Relaxed structures from a DFT study of these cases:
- pentakis(dimethylamido)tantalum adsorbed on a full inhibitor layer of aniline (bound by aniline → C6H6N* + ½ H2; 1.9 per nm²) on bare Ru(0001)
- the reaction Ta(NMe2)5 → C10H29N5Ta* + H* (by C-H scission; Ta(NMe2)5 = pentakis(dimethylamido)tantalum) at a full inhibitor layer of aniline (bound by aniline → C6H6N* + ½ H2; 1.9 per nm²) on bare Ru(0001)
- the reaction [C6H5N]H* + Ta(NMe2)5 → [C6H5N]Ta(NMe2)4* + HNMe2 (Ta(NMe2)5 = pentakis(dimethylamido)tantalum) at a full inhibitor layer of aniline (bound by aniline → C6H6N* + ½ H2; 1.9 per nm²) on bare Ru(0001)
- the reaction Ta(NMe2)5 → Ta(NMe2)4* + NMe2* (Ta(NMe2)5 = pentakis(dimethylamido)tantalum) at a full inhibitor layer of aniline (bound by aniline → C6H6N* + ½ H2; 1.9 per nm²) on bare Ru(0001)
- pentakis(dimethylamido)tantalum adsorbed on a full inhibitor layer of aniline (bound by aniline → C6H6N* + ½ H2; 1.9 per nm²), less one molecule per cell, on bare Ru(0001)
- the reaction Ta(NMe2)5 → C10H29N5Ta* + H* (by C-H scission; Ta(NMe2)5 = pentakis(dimethylamido)tantalum) at a full inhibitor layer of aniline (bound by aniline → C6H6N* + ½ H2; 1.9 per nm²), less one molecule per cell, on bare Ru(0001)
- the reaction Ta(NMe2)5 → Ta(NMe2)4* + NMe2* (Ta(NMe2)5 = pentakis(dimethylamido)tantalum) at a full inhibitor layer of aniline (bound by aniline → C6H6N* + ½ H2; 1.9 per nm²), less one molecule per cell, on bare Ru(0001)
- the reaction [C6H5N]H* + Ta(NMe2)5 → [C6H5N]Ta(NMe2)4* + HNMe2 (Ta(NMe2)5 = pentakis(dimethylamido)tantalum) at a full inhibitor layer of aniline (bound by aniline → C6H6N* + ½ H2; 1.9 per nm²), less one molecule per cell, on bare Ru(0001)

They can include metastable forms and reference structures, such as a clean host or a free molecule. Learned potentials proposed many of the starting structures, and made any amorphous part.

A slab (C28H48N8Ru100Ta), relaxed in r2SCAN+rVV10 with the first 50 atoms held:
185
Lattice="13.485 0 0 -6.7425 11.6784 0 0 0 30" pbc="T T F"
Ru 0 1.557 6
Ru 2.697 1.557 6
Ru 5.394 1.557 6
Ru 8.091 1.557 6
Ru 10.788 1.557 6
Ru -1.349 3.893 6
Ru 1.348 3.893 6
Ru 4.045 3.893 6
Ru 6.742 3.893 6
Ru 9.439 3.893 6
Ru -2.697 6.229 6
Ru 0 6.229 6
Ru 2.697 6.229 6
Ru 5.394 6.229 6
Ru 8.091 6.229 6
Ru -4.046 8.564 6
Ru -1.349 8.564 6
Ru 1.348 8.564 6
Ru 4.045 8.564 6
Ru 6.742 8.564 6
Ru -5.394 10.9 6
Ru -2.697 10.9 6
Ru 0 10.9 6
Ru 2.697 10.9 6
Ru 5.394 10.9 6
Ru 1.348 0.779 8.126
Ru 4.045 0.779 8.126
Ru 6.742 0.779 8.126
Ru 9.439 0.779 8.126
Ru 12.136 0.779 8.126
Ru 0 3.114 8.126
Ru 2.697 3.114 8.126
Ru 5.394 3.114 8.126
Ru 8.091 3.114 8.126
Ru 10.788 3.114 8.126
Ru -1.349 5.45 8.126
Ru 1.348 5.45 8.126
Ru 4.045 5.45 8.126
Ru 6.742 5.45 8.126
Ru 9.439 5.45 8.126
Ru -2.697 7.786 8.126
Ru 0 7.786 8.126
Ru 2.697 7.786 8.126
Ru 5.394 7.786 8.126
Ru 8.091 7.786 8.126
Ru -4.046 10.121 8.126
Ru -1.349 10.121 8.126
Ru 1.348 10.121 8.126
Ru 4.045 10.121 8.126
Ru 6.742 10.121 8.126
Ru 2.69 1.562 10.241
Ru 8.096 1.554 10.246
Ru 10.795 1.553 10.247
Ru -1.348 3.893 10.224
Ru 4.052 3.892 10.246
Ru 6.745 3.882 10.244
Ru 9.438 3.9 10.247
Ru 5.398 6.225 10.224
Ru -1.347 8.558 10.237
Ru 4.044 8.563 10.244
Ru 6.746 8.563 10.249
Ru -2.695 10.904 10.228
Ru 5.398 1.547 10.266
Ru -0.004 1.553 10.259
Ru 1.344 3.899 10.252
Ru -2.707 6.232 10.26
Ru 0.001 6.216 10.264
Ru 2.697 6.226 10.261
Ru 8.084 6.233 10.275
Ru -4.046 8.565 10.264
Ru 1.35 8.563 10.259
Ru -5.39 10.905 10.253
Ru -0.009 10.912 10.259
Ru 2.7 10.907 10.257
Ru 5.396 10.9 10.257
Ru 12.141 0.729 12.306
Ru 1.341 0.779 12.294
Ru 4.031 0.829 12.33
Ru 9.453 0.767 12.291
Ru 0.031 3.087 12.328
Ru 2.704 3.116 12.267
Ru 5.409 3.12 12.293
Ru 8.118 3.086 12.268
Ru 10.774 3.103 12.324
Ru 4.051 5.437 12.322
Ru -1.37 5.5 12.348
Ru 9.454 5.459 12.295
Ru -2.679 7.793 12.286
Ru 0.025 7.794 12.275
Ru 2.655 7.808 12.309
Ru 5.402 7.806 12.299
Ru -4.047 10.133 12.316
Ru -1.313 10.078 12.346
Ru 1.373 10.111 12.296
Ru 4.054 10.165 12.322
Ru 6.723 10.155 12.284
Ru 6.784 0.805 12.363
Ru 6.785 5.39 12.352
Ru 1.364 5.458 12.355
Ru 8.101 7.797 12.36
H 2.689 9.348 13.389
C -1.259 2.618 14.438
C 5.643 4.708 14.424
C -2.474 4.76 14.425
C 4.297 6.764 14.416
C 6.786 6.927 14.446
C 5.488 7.577 14.426
C -2.492 9.56 14.429
C -3.747 11.673 14.43
C 5.486 0.047 14.457
C 4.216 0.748 14.468
N 6.633 0.782 14.519
C 0.002 3.304 14.47
C 10.98 3.323 14.468
C 0.019 4.756 14.458
C 4.351 5.342 14.477
N 1.219 5.399 14.511
C -1.236 5.479 14.497
C 6.849 5.482 14.501
N 7.904 7.711 14.523
C -3.754 10.242 14.463
C -1.252 10.274 14.492
H 2.074 0.512 14.701
H 12.215 1.563 14.704
H 5.717 3.65 14.694
H 10.099 5.291 14.704
H 1.052 6.388 14.707
H 3.364 7.249 14.692
H -2.489 8.502 14.702
H 7.408 0.164 14.764
H 3.483 4.803 14.84
H 8.702 7.127 14.779
H -4.613 9.697 14.832
H 4.215 1.75 14.884
H 0.874 2.812 14.89
H 10.094 2.834 14.858
H 7.752 5.022 14.891
H -1.219 6.49 14.893
H 5.432 8.572 14.855
H -0.362 9.784 14.874
H 7.008 10.144 15.092
H 9.458 0.567 15.187
H 2.709 10.382 15.203
H 5.421 10.892 15.186
C 6.367 10.785 15.715
C 2.993 11.311 15.682
H 0.102 0.096 15.764
H 1.234 8.784 16.102
H 2.277 6.695 16.514
H 10.419 1.739 16.727
N 3.637 11.298 16.808
H 6.776 7.661 16.943
N 6.206 10.227 17.044
C 1.541 9.019 17.133
H -5.286 9.522 17.052
H 1.458 10.094 17.279
C 10.747 0.92 17.369
H 3.814 6.614 17.363
C 2.822 7.057 17.391
N 2.881 8.521 17.414
H 11.832 0.976 17.487
H 6.007 6.181 17.527
C 7.517 10.112 17.676
C 6.447 7.139 17.84
H 0.82 8.528 17.801
H -5.521 11.108 17.797
Ta 4.528 9.56 17.927
H 2.289 6.684 18.277
H 10.297 1.031 18.358
H 7.326 6.906 18.457
N 5.492 7.937 18.589
H 7.447 9.638 18.655
H 4.694 6.277 19.628
H 2.136 9.947 19.712
N 4.184 10.413 19.661
C 5.134 7.264 19.825
H 6.173 11.043 19.918
C 2.887 10.463 20.309
H 4.411 7.85 20.394
C 5.218 11.062 20.443
H 6.024 7.103 20.45
H 2.562 11.502 20.455
H 11.701 0.434 20.633
H 2.928 9.989 21.299
H 5.346 10.567 21.414

A slab (C28H48N8Ru100Ta), relaxed in r2SCAN+rVV10 with the first 50 atoms held:
185
Lattice="13.485 0 0 -6.7425 11.6784 0 0 0 30" pbc="T T F"
Ru 0 1.557 6
Ru 2.697 1.557 6
Ru 5.394 1.557 6
Ru 8.091 1.557 6
Ru 10.788 1.557 6
Ru -1.349 3.893 6
Ru 1.348 3.893 6
Ru 4.045 3.893 6
Ru 6.742 3.893 6
Ru 9.439 3.893 6
Ru -2.697 6.229 6
Ru 0 6.229 6
Ru 2.697 6.229 6
Ru 5.394 6.229 6
Ru 8.091 6.229 6
Ru -4.046 8.564 6
Ru -1.349 8.564 6
Ru 1.348 8.564 6
Ru 4.045 8.564 6
Ru 6.742 8.564 6
Ru -5.394 10.9 6
Ru -2.697 10.9 6
Ru 0 10.9 6
Ru 2.697 10.9 6
Ru 5.394 10.9 6
Ru 1.348 0.779 8.126
Ru 4.045 0.779 8.126
Ru 6.742 0.779 8.126
Ru 9.439 0.779 8.126
Ru 12.136 0.779 8.126
Ru 0 3.114 8.126
Ru 2.697 3.114 8.126
Ru 5.394 3.114 8.126
Ru 8.091 3.114 8.126
Ru 10.788 3.114 8.126
Ru -1.349 5.45 8.126
Ru 1.348 5.45 8.126
Ru 4.045 5.45 8.126
Ru 6.742 5.45 8.126
Ru 9.439 5.45 8.126
Ru -2.697 7.786 8.126
Ru 0 7.786 8.126
Ru 2.697 7.786 8.126
Ru 5.394 7.786 8.126
Ru 8.091 7.786 8.126
Ru -4.046 10.121 8.126
Ru -1.349 10.121 8.126
Ru 1.348 10.121 8.126
Ru 4.045 10.121 8.126
Ru 6.742 10.121 8.126
Ru 2.697 1.565 10.241
Ru -1.348 3.894 10.227
Ru 4.052 3.891 10.244
Ru 9.439 3.898 10.238
Ru 5.398 6.227 10.225
Ru -1.341 8.56 10.24
Ru 4.043 8.567 10.248
Ru 6.748 8.561 10.248
Ru -2.685 10.907 10.23
Ru 5.399 1.547 10.266
Ru -0.003 1.555 10.256
Ru 8.1 1.557 10.257
Ru 10.798 1.556 10.262
Ru 1.35 3.9 10.251
Ru 6.746 3.883 10.252
Ru -2.702 6.233 10.259
Ru 0.006 6.218 10.271
Ru 2.699 6.233 10.262
Ru 8.084 6.232 10.274
Ru -4.042 8.564 10.261
Ru 1.349 8.567 10.261
Ru -5.386 10.903 10.252
Ru 0 10.905 10.253
Ru 2.703 10.903 10.256
Ru 5.397 10.903 10.255
Ru 12.169 0.723 12.305
Ru 1.351 0.777 12.295
Ru 6.781 0.812 12.305
Ru 9.436 0.762 12.316
Ru 0.038 3.085 12.325
Ru 2.712 3.116 12.275
Ru 5.427 3.091 12.301
Ru 8.099 3.079 12.28
Ru 10.771 3.109 12.337
Ru 4.05 5.434 12.322
Ru 6.778 5.398 12.334
Ru -1.36 5.495 12.338
Ru 9.452 5.455 12.293
Ru -2.679 7.788 12.289
Ru 0.032 7.81 12.286
Ru 2.667 7.836 12.302
Ru 5.393 7.821 12.318
Ru -4.044 10.128 12.299
Ru 1.374 10.097 12.288
Ru 4.055 10.14 12.287
Ru 6.72 10.156 12.282
Ru 4.054 0.822 12.355
Ru 1.369 5.467 12.362
Ru 8.109 7.786 12.353
Ru -1.307 10.119 12.359
C 2.882 0.043 14.355
H 9.48 0.553 14.393
C -1.184 2.553 14.412
C -2.474 4.648 14.446
C 5.547 4.79 14.409
C 4.314 6.915 14.421
C 6.807 6.941 14.447
C -2.654 9.584 14.364
C -3.905 10.287 14.425
C 4.12 0.766 14.514
C 11.027 3.215 14.477
C 0.05 3.285 14.456
C 0.017 4.737 14.451
C -1.262 5.416 14.492
N 1.202 5.405 14.502
C 4.293 5.484 14.47
C 6.796 5.492 14.479
C 5.545 7.659 14.452
N 7.961 7.666 14.493
C -1.391 10.268 14.518
H 1.95 0.574 14.586
H -2.679 8.514 14.602
H 12.335 1.495 14.677
H 5.556 3.725 14.66
H 10.085 5.147 14.734
H 3.401 7.444 14.702
H 1.037 6.38 14.759
H 8.735 7.055 14.755
H -4.778 9.775 14.814
H 1.544 10.95 14.762
C 5.319 0.01 14.93
H 4.054 1.773 14.918
H 10.177 2.688 14.896
H 0.934 2.825 14.886
H 3.406 4.993 14.855
H 7.674 4.98 14.866
H -1.283 6.422 14.904
H 5.554 8.657 14.878
H -0.574 9.703 14.954
H 3.295 10.663 15.004
C 2.474 11.392 15.133
N 6.235 0.529 15.674
H 1.32 8.51 15.964
H 7.303 2.51 16.106
H 10.957 1.198 16.393
N 9.088 0.2 16.459
H -0.946 8.365 16.753
H 2.47 9.488 16.894
C 10.395 0.487 17.015
H 4.164 1.083 16.972
H 8.556 4.392 17.008
C 1.522 8.957 16.957
N 7.349 2.641 17.117
H 9.438 2.845 17.074
H 5.272 2.916 17.096
H 4.272 11.254 17.075
H 6.198 4.436 17.16
Ta 7.203 0.181 17.403
C 8.57 3.384 17.444
N 0.443 9.834 17.366
C 6.153 3.398 17.513
C -0.737 9.023 17.613
H 1.636 8.122 17.663
H -1.614 9.644 17.782
H -3.295 11.455 17.924
C 4.116 0.653 17.967
H 10.302 0.908 18.013
N 5.435 0.289 18.447
H 8.658 3.487 18.524
H -0.591 8.366 18.483
H 3.635 1.38 18.64
H 6.063 3.402 18.599
H 2.56 10.332 18.998
N 8.192 0.431 19.192
C 2.345 11.107 19.732
H 7.238 2.185 19.831
C -1.449 11.498 19.816
H -2.181 10.677 19.869
H 3.303 11.542 20.057
C 8.012 1.49 20.155
H -0.502 11.131 20.203
H 8.94 2.057 20.332
H 4.92 0.615 20.479
H 1.902 10.62 20.617
H 7.703 1.088 21.132

A slab (C26H41N7Ru100Ta), relaxed in r2SCAN+rVV10 with the first 50 atoms held:
175
Lattice="13.485 0 0 -6.7425 11.6784 0 0 0 30" pbc="T T F"
Ru 0 1.557 6
Ru 2.697 1.557 6
Ru 5.394 1.557 6
Ru 8.091 1.557 6
Ru 10.788 1.557 6
Ru -1.349 3.893 6
Ru 1.348 3.893 6
Ru 4.045 3.893 6
Ru 6.742 3.893 6
Ru 9.439 3.893 6
Ru -2.697 6.229 6
Ru 0 6.229 6
Ru 2.697 6.229 6
Ru 5.394 6.229 6
Ru 8.091 6.229 6
Ru -4.046 8.564 6
Ru -1.349 8.564 6
Ru 1.348 8.564 6
Ru 4.045 8.564 6
Ru 6.742 8.564 6
Ru -5.394 10.9 6
Ru -2.697 10.9 6
Ru 0 10.9 6
Ru 2.697 10.9 6
Ru 5.394 10.9 6
Ru 1.348 0.779 8.126
Ru 4.045 0.779 8.126
Ru 6.742 0.779 8.126
Ru 9.439 0.779 8.126
Ru 12.136 0.779 8.126
Ru 0 3.114 8.126
Ru 2.697 3.114 8.126
Ru 5.394 3.114 8.126
Ru 8.091 3.114 8.126
Ru 10.788 3.114 8.126
Ru -1.349 5.45 8.126
Ru 1.348 5.45 8.126
Ru 4.045 5.45 8.126
Ru 6.742 5.45 8.126
Ru 9.439 5.45 8.126
Ru -2.697 7.786 8.126
Ru 0 7.786 8.126
Ru 2.697 7.786 8.126
Ru 5.394 7.786 8.126
Ru 8.091 7.786 8.126
Ru -4.046 10.121 8.126
Ru -1.349 10.121 8.126
Ru 1.348 10.121 8.126
Ru 4.045 10.121 8.126
Ru 6.742 10.121 8.126
Ru 2.694 1.563 10.24
Ru -1.349 3.894 10.228
Ru 1.347 3.902 10.25
Ru 4.055 3.891 10.248
Ru 6.75 3.88 10.248
Ru 9.441 3.897 10.248
Ru 5.396 6.228 10.218
Ru -1.344 8.56 10.239
Ru 4.041 8.568 10.24
Ru 6.749 8.561 10.247
Ru -2.693 10.904 10.219
Ru 5.413 1.544 10.284
Ru 8.093 1.55 10.27
Ru -0.005 1.554 10.255
Ru 10.801 1.559 10.255
Ru -2.704 6.234 10.26
Ru 0.003 6.22 10.268
Ru 2.696 6.235 10.26
Ru 8.088 6.234 10.267
Ru -4.044 8.564 10.263
Ru 1.346 8.561 10.258
Ru -5.388 10.904 10.251
Ru 0.007 10.92 10.278
Ru 2.701 10.906 10.259
Ru 5.399 10.899 10.251
Ru 12.165 0.725 12.296
Ru 1.343 0.776 12.303
Ru 4.028 0.825 12.306
Ru 9.457 0.766 12.309
Ru 0.037 3.09 12.316
Ru 2.707 3.118 12.269
Ru 5.416 3.12 12.299
Ru 8.112 3.095 12.278
Ru 10.782 3.112 12.332
Ru 4.05 5.441 12.313
Ru 6.781 5.401 12.328
Ru -1.366 5.504 12.345
Ru 9.448 5.457 12.294
Ru -2.684 7.794 12.293
Ru 0.026 7.8 12.278
Ru 2.671 7.817 12.288
Ru 5.39 7.816 12.307
Ru -4.063 10.12 12.329
Ru -1.322 10.102 12.306
Ru 1.384 10.086 12.313
Ru 4.068 10.134 12.274
Ru 6.714 10.158 12.279
Ru 1.37 5.465 12.356
Ru 8.1 7.79 12.351
Ru 6.771 0.829 12.468
H 9.601 0.508 14.251
H 1.47 9.958 14.338
C 2.761 0.016 14.375
C 5.259 0.013 14.435
C 4.006 0.737 14.43
C -1.237 2.605 14.43
C -2.458 4.739 14.434
C 0.033 4.751 14.449
C 5.632 4.752 14.355
C 4.297 6.811 14.423
C 6.783 6.958 14.436
C 5.492 7.618 14.439
C -2.786 9.558 14.391
C -1.509 10.236 14.424
C 0.02 3.299 14.451
C 10.997 3.303 14.479
N 1.235 5.387 14.504
C 4.342 5.385 14.454
C -1.226 5.468 14.495
C 6.842 5.514 14.459
N 7.913 7.716 14.493
C -4.021 10.27 14.479
H 1.85 0.562 14.644
N 6.445 0.705 14.646
H 5.707 3.684 14.58
H 12.256 1.551 14.706
H 10.114 5.268 14.714
H 1.087 6.368 14.749
H 3.361 7.285 14.719
H -2.796 8.503 14.68
H 4.003 1.74 14.83
H 3.485 4.847 14.844
H 7.744 5.05 14.843
H 8.698 7.124 14.767
H -4.906 9.757 14.836
H 0.891 2.815 14.882
H 10.123 2.815 14.896
H -1.216 6.479 14.893
H 5.457 8.609 14.879
H -0.67 9.729 14.882
H 4.023 11.09 15.042
C 9.945 0.103 15.284
H 2.823 9.303 15.279
C 1.899 9.882 15.403
H 10.324 0.981 15.796
N 2.12 11.171 15.943
H 4.77 2.906 16.001
H 1.159 9.306 15.959
H 7.336 3.578 16.352
Ta 7.124 0.659 16.481
H 9.02 4.005 16.698
C 8.167 3.396 17.034
N 8.52 1.991 17.061
C 4.756 2.76 17.075
H -2.154 10.886 17.075
H 3.718 2.542 17.376
H -1.58 9.234 17.361
N 5.656 1.703 17.473
H 5.027 3.723 17.537
H 10.54 2.308 17.602
N -0.107 10.732 17.552
C -1.48 10.28 17.682
C 9.647 1.757 17.938
H 9.895 0.696 17.977
H 7.867 3.765 18.026
H 0.701 8.904 18.239
H 1.808 10.287 18.287
C 0.772 9.984 18.43
H -1.814 10.34 18.727
C 5.633 1.617 18.925
H 9.429 2.098 18.962
H 6.292 0.828 19.289
H 4.617 1.41 19.294
H 5.952 2.564 19.387
H 0.498 10.141 19.483

A slab (C22H42N7Ru100Ta), relaxed in r2SCAN+rVV10 with the first 50 atoms held:
172
Lattice="13.485 0 0 -6.7425 11.6784 0 0 0 27.5" pbc="T T F"
Ru 0 1.557 6
Ru 2.697 1.557 6
Ru 5.394 1.557 6
Ru 8.091 1.557 6
Ru 10.788 1.557 6
Ru -1.349 3.893 6
Ru 1.348 3.893 6
Ru 4.045 3.893 6
Ru 6.742 3.893 6
Ru 9.439 3.893 6
Ru -2.697 6.229 6
Ru 0 6.229 6
Ru 2.697 6.229 6
Ru 5.394 6.229 6
Ru 8.091 6.229 6
Ru -4.046 8.564 6
Ru -1.349 8.564 6
Ru 1.348 8.564 6
Ru 4.045 8.564 6
Ru 6.742 8.564 6
Ru -5.394 10.9 6
Ru -2.697 10.9 6
Ru 0 10.9 6
Ru 2.697 10.9 6
Ru 5.394 10.9 6
Ru 1.348 0.779 8.126
Ru 4.045 0.779 8.126
Ru 6.742 0.779 8.126
Ru 9.439 0.779 8.126
Ru 12.136 0.779 8.126
Ru 0 3.114 8.126
Ru 2.697 3.114 8.126
Ru 5.394 3.114 8.126
Ru 8.091 3.114 8.126
Ru 10.788 3.114 8.126
Ru -1.349 5.45 8.126
Ru 1.348 5.45 8.126
Ru 4.045 5.45 8.126
Ru 6.742 5.45 8.126
Ru 9.439 5.45 8.126
Ru -2.697 7.786 8.126
Ru 0 7.786 8.126
Ru 2.697 7.786 8.126
Ru 5.394 7.786 8.126
Ru 8.091 7.786 8.126
Ru -4.046 10.121 8.126
Ru -1.349 10.121 8.126
Ru 1.348 10.121 8.126
Ru 4.045 10.121 8.126
Ru 6.742 10.121 8.126
Ru 2.687 1.56 10.246
Ru 1.346 3.899 10.238
Ru 4.05 3.891 10.246
Ru 6.743 3.883 10.245
Ru 9.443 3.897 10.246
Ru 5.389 6.229 10.228
Ru -1.349 8.551 10.247
Ru 4.042 8.566 10.242
Ru 6.743 8.561 10.25
Ru -2.698 10.9 10.227
Ru 5.395 10.901 10.245
Ru 5.396 1.55 10.262
Ru -0.006 1.562 10.261
Ru 8.095 1.551 10.258
Ru 10.796 1.557 10.254
Ru -1.347 3.889 10.254
Ru -2.699 6.23 10.267
Ru 0.007 6.225 10.26
Ru 2.698 6.231 10.253
Ru 8.087 6.232 10.266
Ru -4.043 8.559 10.264
Ru 1.346 8.566 10.259
Ru -5.396 10.904 10.254
Ru -0.002 10.905 10.263
Ru 2.7 10.907 10.26
Ru 1.305 0.813 12.307
Ru 4.029 0.824 12.318
Ru 9.472 0.767 12.309
Ru 12.153 0.766 12.304
Ru 0.013 3.105 12.301
Ru 2.65 3.134 12.279
Ru 5.394 3.112 12.292
Ru 8.125 3.112 12.274
Ru 10.799 3.116 12.294
Ru 1.332 5.44 12.295
Ru 4.023 5.432 12.345
Ru 6.773 5.406 12.33
Ru 9.47 5.424 12.292
Ru -1.336 5.451 12.328
Ru -2.667 7.746 12.304
Ru 0.038 7.754 12.292
Ru 2.656 7.817 12.312
Ru 5.382 7.828 12.325
Ru -4.054 10.126 12.323
Ru -1.317 10.075 12.341
Ru 1.393 10.095 12.292
Ru 4.041 10.155 12.293
Ru 6.714 10.154 12.288
Ru 6.769 0.797 12.355
Ru 8.108 7.784 12.359
C 5.454 0.032 14.444
C 4.183 0.733 14.449
C 5.458 4.847 14.437
C 4.299 7.018 14.436
C 6.79 6.957 14.445
C -2.536 9.549 14.435
C -3.782 11.661 14.413
N 6.595 0.777 14.489
H -1.59 5.384 14.474
C 6.732 5.509 14.482
C 4.23 5.586 14.493
N 7.965 7.645 14.494
C 5.552 7.715 14.458
C -3.798 10.233 14.47
C -1.29 10.259 14.491
H 2.042 0.506 14.677
H 9.692 1.234 14.659
H 10.203 2.935 14.691
H 5.439 3.791 14.714
H 8.721 7.006 14.743
H 3.403 7.578 14.709
H -2.527 8.49 14.703
H 7.386 0.197 14.775
H 4.177 1.735 14.866
H 7.585 4.974 14.887
H 3.348 5.119 14.915
H 5.599 8.72 14.865
H -4.665 9.705 14.853
H -0.407 9.762 14.881
C 9.661 2.176 15.268
H 8.595 2.461 15.309
H 1.621 3.774 15.293
H 9.764 5.064 15.295
H 6.326 11.235 15.312
H 1.001 2.138 15.415
H -0.143 5.027 15.446
H 11.408 0.102 15.526
C -1.172 5.361 15.522
H -1.199 6.413 15.85
C 1.415 2.956 16.007
C 5.557 11.474 16.069
N -1.977 4.508 16.349
C 10.147 5.014 16.332
H 2.384 2.642 16.429
N 10.249 2.005 16.558
H 5.341 10.541 16.612
H -3.371 6.038 16.734
H 9.502 0.036 16.816
H 1.281 0.137 16.855
H 9.478 4.384 16.918
N 12.759 0.832 16.972
N 0.488 3.349 17.036
Ta -1.436 2.72 17.225
H 1.191 5.351 17.176
C 9.519 1.012 17.325
H 8.474 1.323 17.465
C 0.512 0.391 17.598
C 1.006 4.463 17.802
H -6.412 11.159 18.188
H 9.97 0.868 18.308
H 0.916 1.158 18.258
H 1.965 4.197 18.272
H 0.309 4.751 18.592
H -2.536 4.884 18.983
N 11.718 2.935 19.156
H 12.415 1.03 19.704
C -2.362 4.123 19.742
C 11.997 1.926 20.161
H 10.164 3.885 20.223
H -1.703 4.55 20.511
H 11.079 1.642 20.694
H -0.775 2.301 20.908

A slab (C22H42N7Ru100Ta), relaxed in r2SCAN+rVV10 with the first 50 atoms held:
172
Lattice="13.485 0 0 -6.7425 11.6784 0 0 0 27.5" pbc="T T F"
Ru 0 1.557 6
Ru 2.697 1.557 6
Ru 5.394 1.557 6
Ru 8.091 1.557 6
Ru 10.788 1.557 6
Ru -1.349 3.893 6
Ru 1.348 3.893 6
Ru 4.045 3.893 6
Ru 6.742 3.893 6
Ru 9.439 3.893 6
Ru -2.697 6.229 6
Ru 0 6.229 6
Ru 2.697 6.229 6
Ru 5.394 6.229 6
Ru 8.091 6.229 6
Ru -4.046 8.564 6
Ru -1.349 8.564 6
Ru 1.348 8.564 6
Ru 4.045 8.564 6
Ru 6.742 8.564 6
Ru -5.394 10.9 6
Ru -2.697 10.9 6
Ru 0 10.9 6
Ru 2.697 10.9 6
Ru 5.394 10.9 6
Ru 1.348 0.779 8.126
Ru 4.045 0.779 8.126
Ru 6.742 0.779 8.126
Ru 9.439 0.779 8.126
Ru 12.136 0.779 8.126
Ru 0 3.114 8.126
Ru 2.697 3.114 8.126
Ru 5.394 3.114 8.126
Ru 8.091 3.114 8.126
Ru 10.788 3.114 8.126
Ru -1.349 5.45 8.126
Ru 1.348 5.45 8.126
Ru 4.045 5.45 8.126
Ru 6.742 5.45 8.126
Ru 9.439 5.45 8.126
Ru -2.697 7.786 8.126
Ru 0 7.786 8.126
Ru 2.697 7.786 8.126
Ru 5.394 7.786 8.126
Ru 8.091 7.786 8.126
Ru -4.046 10.121 8.126
Ru -1.349 10.121 8.126
Ru 1.348 10.121 8.126
Ru 4.045 10.121 8.126
Ru 6.742 10.121 8.126
Ru 2.686 1.562 10.245
Ru 1.347 3.9 10.241
Ru 5.391 6.227 10.227
Ru -1.348 8.554 10.249
Ru 4.04 8.566 10.241
Ru -2.696 10.9 10.227
Ru 5.396 10.9 10.248
Ru -0.004 1.563 10.258
Ru 5.397 1.552 10.261
Ru 8.096 1.552 10.261
Ru 10.793 1.558 10.254
Ru -1.344 3.889 10.25
Ru 4.051 3.892 10.252
Ru 6.747 3.883 10.252
Ru 9.447 3.897 10.254
Ru -2.697 6.23 10.264
Ru 0.008 6.226 10.258
Ru 2.7 6.233 10.25
Ru 8.087 6.231 10.264
Ru -4.044 8.56 10.262
Ru 1.348 8.566 10.257
Ru 6.744 8.562 10.251
Ru -5.395 10.905 10.252
Ru -0.002 10.905 10.264
Ru 2.702 10.907 10.255
Ru 1.311 0.814 12.301
Ru 4.026 0.827 12.315
Ru 9.473 0.766 12.3
Ru 12.139 0.774 12.311
Ru 0.004 3.117 12.303
Ru 2.653 3.137 12.282
Ru 5.397 3.114 12.297
Ru 8.15 3.1 12.296
Ru 10.808 3.119 12.3
Ru 1.323 5.446 12.3
Ru 4.025 5.438 12.341
Ru 6.774 5.409 12.33
Ru 9.485 5.432 12.292
Ru -1.332 5.452 12.308
Ru -2.662 7.742 12.303
Ru 0.033 7.751 12.296
Ru 2.656 7.818 12.313
Ru 5.382 7.827 12.314
Ru -4.052 10.13 12.318
Ru -1.318 10.081 12.34
Ru 1.398 10.101 12.292
Ru 4.039 10.156 12.294
Ru 6.72 10.153 12.286
Ru 6.772 0.796 12.351
Ru 8.107 7.788 12.359
C 2.958 0.017 14.408
C 5.451 0.051 14.441
C 4.184 0.759 14.446
C 5.491 4.832 14.44
C 4.276 6.971 14.428
C 6.769 6.976 14.441
C 5.513 7.702 14.448
C -2.551 9.577 14.446
N 6.595 0.79 14.48
C 4.244 5.54 14.494
C 6.745 5.527 14.48
N 7.931 7.686 14.491
C -3.808 10.266 14.468
C -1.301 10.277 14.492
H 2.044 0.547 14.67
H 8.852 2.67 14.7
H 5.501 3.775 14.718
H 3.367 7.511 14.703
H -2.549 8.519 14.715
H 7.385 0.215 14.771
H 8.695 7.067 14.766
H -4.682 9.744 14.843
H 11.701 0.71 14.937
H 4.185 1.762 14.86
H 1.55 3.426 14.888
H 3.37 5.049 14.909
H 7.616 5.019 14.877
H 5.533 8.705 14.86
H -0.42 9.774 14.88
H -1.202 5.366 15.027
H 13.326 0.043 15.146
H -2.866 5.949 15.065
H 9.478 0.525 15.533
H 9.482 4.143 15.459
H 0.923 1.943 15.61
C 12.375 0.251 15.668
C 9.107 3.146 15.676
C -1.962 5.794 15.688
C 1.285 2.938 15.848
H 0.983 5.545 15.794
H 5.211 10.948 15.943
H -1.62 6.797 15.997
H 8.16 3.213 16.235
N 10.086 2.365 16.396
H 2.213 2.856 16.438
C 9.569 1.011 16.521
N 0.275 3.694 16.557
N 12.56 1.104 16.815
N -2.224 4.941 16.814
C 0.788 5.04 16.756
H 8.562 1.034 16.962
H 10.212 0.393 17.143
Ta -1.583 3.017 17.103
H 9.287 5.674 17.094
H 1.018 0.357 17.233
H 1.746 5 17.296
H 0.093 5.652 17.327
C 10.229 5.528 17.649
C 0.042 0.508 17.721
H -2.946 6.519 18.011
H 6.443 11.197 18.058
H 10.013 4.895 18.511
H 0.199 1.138 18.598
N -1.662 3 19.067
H 10.322 1.536 19.169
H -0.172 4.459 19.31
C 10.938 2.144 19.831
C -0.837 3.839 19.911
H 11.51 1.471 20.484
H 10.27 2.739 20.469
H -1.456 4.501 20.532
H -0.219 3.232 20.587
